Relaxed structures from a DFT study of the Os-rich antiphase boundary on (1 1 1) with displacement vector 1/2[1 -1 1] in CsCl-type OsAl

They can include metastable forms and reference structures, such as a clean host or a free molecule. Learned potentials proposed many of the starting structures, and made any amorphous part.

The faulted cell (Al22Os24), relaxed in r2SCAN:
46
Lattice="4.2392 0 -0.0004 2.1196 3.6713 -0.0005 -2.1234 -1.2267 40.1908" pbc="T T T"
Al 0 0 0
Os 4.239 2.449 0.868
Al 2.118 1.227 1.72
Os -0.002 0.004 2.598
Al 4.238 2.453 3.472
Os 2.119 1.23 4.306
Al -0.001 0.007 5.209
Os 4.238 2.455 6.066
Al 2.118 1.232 6.88
Os 0 0.009 7.884
Al 4.239 2.456 8.615
Os 2.12 1.233 9.562
Os -0.001 0.008 10.532
Al 4.238 2.455 11.48
Os 2.118 1.231 12.211
Al -0.001 0.007 13.215
Os 4.238 2.453 14.029
Al 2.118 1.228 14.886
Os -0.002 0.003 15.789
Al 4.238 2.45 16.623
Os 2.118 1.225 17.497
Al -0.002 0 18.375
Os 4.236 2.446 19.228
Al 2.116 1.221 20.095
Os -0.005 -0.004 20.963
Al 4.234 2.442 21.815
Os 2.114 1.216 22.694
Al -0.006 -0.008 23.567
Os 4.233 2.438 24.402
Al 2.113 1.213 25.305
Os -0.006 -0.012 26.162
Al 4.232 2.435 26.975
Os 2.113 1.211 27.98
Al -0.006 -0.013 28.711
Os 4.233 2.434 29.658
Os 2.112 1.209 30.628
Al -0.007 -0.015 31.576
Os 4.232 2.433 32.306
Al 2.113 1.21 33.311
Os -0.007 -0.013 34.124
Al 4.232 2.435 34.982
Os 2.113 1.212 35.885
Al -0.006 -0.012 36.719
Os 4.233 2.437 37.592
Al 2.113 1.215 38.47
Os -0.007 -0.008 39.323
